Relaxed structures from a DFT study of NbCl5 adsorbed on amorphous SiO2 with 4.1 OH per nm²

They can include metastable forms and reference structures, such as a clean host or a free molecule. Learned potentials proposed many of the starting structures, and made any amorphous part.

A slab (Cl5H12NbO60Si29), relaxed in r2SCAN+rVV10 with the first 34 atoms held:
107
Lattice="12.0481 0 0 -0.1842 12.0409 0 0 0 32" pbc="T T F"
H 6.495 8.504 5
H 1.397 2.37 5.221
H 5.891 4.253 5.189
H 11.44 11.547 5.236
O 0.269 11.591 5.618
O 0.771 2.226 5.933
O 8.161 3.645 6.092
H 10.633 4.226 6.212
Si 6.606 3.958 6.436
Si 6.571 8.685 6.449
Si 0.771 0.764 6.654
O 7.192 10.182 6.744
H 2.94 4.14 6.884
Si 9.444 3.98 7.027
O 5.941 2.668 7.147
O 7.549 7.546 7.092
O 5.076 8.57 7.086
O 2.237 0.405 7.21
O 6.488 5.182 7.481
O 9.145 0.083 7.704
O 11.695 0.874 7.784
O 9.067 5.368 7.81
O 3.884 10.753 7.875
O 9.703 2.679 7.951
Si 7.654 6.183 7.968
Si 7.948 10.878 8
Si 3.326 0.06 8.346
Si 10.2 1.178 8.301
Si 4.285 9.267 8.312
O 8.806 9.659 8.647
O 2.967 8.441 8.835
O 6.863 11.426 9.101
O 5.329 9.28 9.562
O 2.308 11.819 9.685
Si 3.009 4.295 8.331
O 3.002 5.891 8.463
O 4.473 1.165 8.662
Si 5.363 2.519 8.666
O 4.382 3.75 8.986
O 1.806 3.588 9.157
O 7.31 6.428 9.529
Si 2.849 7.021 9.576
O 6.533 2.641 9.8
O 10.341 1.089 9.903
Si 9.202 9.473 10.214
O 1.41 6.79 10.292
O 10.692 9.984 10.494
O 11.731 3.265 10.553
O 4.137 7.028 10.575
Si 1.299 3.306 10.673
O 8.995 7.961 10.715
Si 7.106 11.484 10.706
O 9.051 3.171 10.798
Si 10.462 2.346 10.929
Si 4.959 8.402 10.912
O 7.937 0.867 11.043
Si 7.608 2.443 10.999
Si 7.649 7.086 10.957
Si 2.016 0.279 11.144
O 8.193 10.37 11.101
O 1.954 1.912 11.22
O 0.344 11.773 11.367
O 6.405 7.997 11.498
O 1.693 4.569 11.646
O 5.872 11.296 11.736
Si 1.181 6.116 11.756
O 3.963 9.254 11.85
Si 11.438 10.562 11.806
O 7.932 6.019 12.131
O 0.24 9.299 12.349
O 2.775 11.623 12.268
O 10.752 1.799 12.41
O 11.716 6.139 12.357
O 7.111 2.774 12.514
O 1.966 7.162 12.734
O 10.384 11.209 12.874
Si 3.369 10.275 12.96
Si 1.176 8.453 13.372
Si 5.957 11.248 13.388
Si 10.324 0.671 13.489
H 8.029 10.4 13.574
Si 8.264 6.373 13.689
O 9.7 7.139 13.732
O 8.754 0.963 13.764
Si 7.383 1.816 13.811
Si 11.21 6.605 13.85
O 6.222 0.72 13.936
O 2.282 9.499 13.886
O 7.13 10.24 13.884
O 4.573 10.663 13.945
H 7.016 8.181 14.221
O 7.121 7.237 14.405
O 0.147 7.77 14.431
O 8.45 4.951 14.479
O 11.191 0.759 14.836
H 7.644 3.729 14.909
H 9.303 4.857 14.944
O 11.162 5.327 14.858
O 7.318 2.794 15.127
H 10.878 1.339 15.543
H 11.855 5.163 15.5
Cl 8.015 0.231 16.77
Cl 9.806 2.959 16.875
Cl 5.252 1.947 17.252
Nb 7.498 2.422 17.369
Cl 7.092 4.705 17.45
Cl 7.799 2.145 19.592

A slab (Cl5H12NbO60Si29), relaxed in r2SCAN+rVV10 with the first 34 atoms held:
107
Lattice="12.0481 0 0 -0.1842 12.0409 0 0 0 32" pbc="T T F"
H 6.495 8.504 5
H 1.397 2.37 5.221
H 5.891 4.253 5.189
H 11.44 11.547 5.236
O 0.269 11.591 5.618
O 0.771 2.226 5.933
O 8.161 3.645 6.092
H 10.633 4.226 6.212
Si 6.606 3.958 6.436
Si 6.571 8.685 6.449
Si 0.771 0.764 6.654
O 7.192 10.182 6.744
H 2.94 4.14 6.884
Si 9.444 3.98 7.027
O 5.941 2.668 7.147
O 7.549 7.546 7.092
O 5.076 8.57 7.086
O 2.237 0.405 7.21
O 6.488 5.182 7.481
O 9.145 0.083 7.704
O 11.695 0.874 7.784
O 9.067 5.368 7.81
O 3.884 10.753 7.875
O 9.703 2.679 7.951
Si 7.654 6.183 7.968
Si 7.948 10.878 8
Si 3.326 0.06 8.346
Si 10.2 1.178 8.301
Si 4.285 9.267 8.312
O 8.806 9.659 8.647
O 2.967 8.441 8.835
O 6.863 11.426 9.101
O 5.329 9.28 9.562
O 2.308 11.819 9.685
Si 3.01 4.295 8.329
O 3.005 5.891 8.457
O 4.473 1.165 8.663
Si 5.361 2.52 8.665
O 4.384 3.753 8.985
O 1.811 3.578 9.15
O 7.328 6.41 9.54
Si 2.844 7.019 9.572
O 6.532 2.647 9.8
O 10.339 1.087 9.902
Si 9.197 9.476 10.217
O 1.403 6.785 10.276
O 11.738 3.26 10.54
O 10.686 9.986 10.498
O 4.132 7.027 10.573
Si 1.306 3.303 10.669
O 8.994 7.965 10.725
Si 7.103 11.493 10.704
O 9.058 3.182 10.773
Si 10.465 2.352 10.916
Si 4.954 8.4 10.91
O 7.938 0.876 11.039
Si 7.619 2.454 10.985
Si 7.651 7.085 10.966
Si 2.01 0.276 11.143
O 8.184 10.376 11.103
O 1.957 1.908 11.22
O 0.332 11.778 11.357
O 6.404 8 11.482
O 1.696 4.568 11.632
Si 1.167 6.112 11.741
O 5.86 11.329 11.729
Si 11.444 10.557 11.806
O 3.972 9.255 11.857
O 7.923 6.061 12.188
O 11.697 6.142 12.318
O 2.754 11.606 12.272
O 10.736 1.812 12.404
O 0.25 9.304 12.351
O 7.151 2.797 12.51
O 1.958 7.154 12.717
O 10.394 11.207 12.88
Si 3.353 10.26 12.967
Si 1.158 8.425 13.377
Si 5.929 11.298 13.378
Si 10.335 0.672 13.475
H 8.038 10.569 13.619
O 8.753 0.923 13.746
Si 8.178 6.534 13.731
Si 7.412 1.822 13.793
Si 11.213 6.513 13.847
O 9.702 7.073 13.828
O 6.21 0.769 13.932
O 2.279 9.469 13.892
O 7.141 10.333 13.884
O 4.562 10.687 13.941
H 7.138 8.55 14.126
O 7.143 7.598 14.323
O 0.12 7.729 14.408
O 8.002 5.219 14.701
O 11.37 5.158 14.703
O 11.202 0.768 14.822
H 7.657 3.759 14.867
O 7.431 2.8 15.112
H 10.994 1.457 15.464
H 10.818 4.959 15.465
H 7.722 5.463 15.602
Cl 8.207 0.251 16.763
Cl 9.852 3.101 16.9
Cl 5.369 1.877 17.192
Nb 7.596 2.399 17.348
Cl 7.046 4.7 17.535
Cl 7.865 2.126 19.573

A slab (Cl5H12NbO60Si29), relaxed in r2SCAN+rVV10 with the first 34 atoms held:
107
Lattice="12.0481 0 0 -0.1842 12.0409 0 0 0 32" pbc="T T F"
H 6.495 8.504 5
H 1.397 2.37 5.221
H 5.891 4.253 5.189
H 11.44 11.547 5.236
O 0.269 11.591 5.618
O 0.771 2.226 5.933
O 8.161 3.645 6.092
H 10.633 4.226 6.212
Si 6.606 3.958 6.436
Si 6.571 8.685 6.449
Si 0.771 0.764 6.654
O 7.192 10.182 6.744
H 2.94 4.14 6.884
Si 9.444 3.98 7.027
O 5.941 2.668 7.147
O 7.549 7.546 7.092
O 5.076 8.57 7.086
O 2.237 0.405 7.21
O 6.488 5.182 7.481
O 9.145 0.083 7.704
O 11.695 0.874 7.784
O 9.067 5.368 7.81
O 3.884 10.753 7.875
O 9.703 2.679 7.951
Si 7.654 6.183 7.968
Si 7.948 10.878 8
Si 3.326 0.06 8.346
Si 10.2 1.178 8.301
Si 4.285 9.267 8.312
O 8.806 9.659 8.647
O 2.967 8.441 8.835
O 6.863 11.426 9.101
O 5.329 9.28 9.562
O 2.308 11.819 9.685
Si 3.012 4.289 8.33
O 2.988 5.883 8.476
O 4.47 1.166 8.659
Si 5.366 2.515 8.669
O 4.386 3.75 8.989
O 1.806 3.564 9.137
O 7.315 6.417 9.534
Si 2.841 7.025 9.577
O 6.527 2.618 9.813
O 10.351 1.093 9.902
Si 9.197 9.466 10.214
O 1.394 6.823 10.285
O 11.727 3.278 10.541
O 10.684 9.984 10.496
O 4.128 7.028 10.579
Si 1.294 3.307 10.655
O 8.998 7.952 10.713
Si 7.108 11.484 10.705
O 9.042 3.178 10.769
Si 10.453 2.363 10.912
Si 4.957 8.401 10.911
O 7.967 0.854 11.041
Si 7.613 2.428 11.008
Si 7.651 7.078 10.964
Si 2.006 0.282 11.141
O 8.176 10.351 11.101
O 1.946 1.917 11.218
O 0.328 11.786 11.369
O 6.402 7.99 11.492
O 1.691 4.59 11.599
Si 1.166 6.131 11.739
O 5.865 11.316 11.727
Si 11.424 10.572 11.807
O 3.966 9.257 11.85
O 7.93 6.037 12.163
O 11.705 6.145 12.345
O 2.759 11.622 12.27
O 10.729 1.836 12.405
O 0.241 9.319 12.354
O 7.143 2.754 12.522
O 1.958 7.161 12.731
O 10.346 11.216 12.858
Si 3.367 10.277 12.959
Cl 4.459 4.559 13.435
Si 1.169 8.456 13.37
Si 5.958 11.267 13.378
Si 10.331 0.688 13.473
H 8.024 10.406 13.542
Si 8.236 6.436 13.723
O 8.783 0.969 13.841
Si 11.188 6.609 13.838
O 9.69 7.18 13.75
O 6.25 0.718 13.948
Si 7.402 1.849 13.877
O 2.287 9.491 13.887
O 7.129 10.243 13.862
O 4.572 10.68 13.938
H 7.013 8.294 14.148
O 7.093 7.354 14.372
O 0.133 7.772 14.418
Cl 1.603 3.289 14.595
O 8.373 5.078 14.611
O 11.303 0.754 14.758
O 11.118 5.325 14.838
H 11.897 4.755 14.922
H 9.283 4.92 14.916
H 11.754 1.573 14.976
H 7.549 3.696 15.066
O 7.257 2.768 15.175
Nb 3.62 4.275 15.501
Cl 2.24 5.886 16.348
Cl 4.027 2.295 16.501
Cl 5.386 5.277 16.545
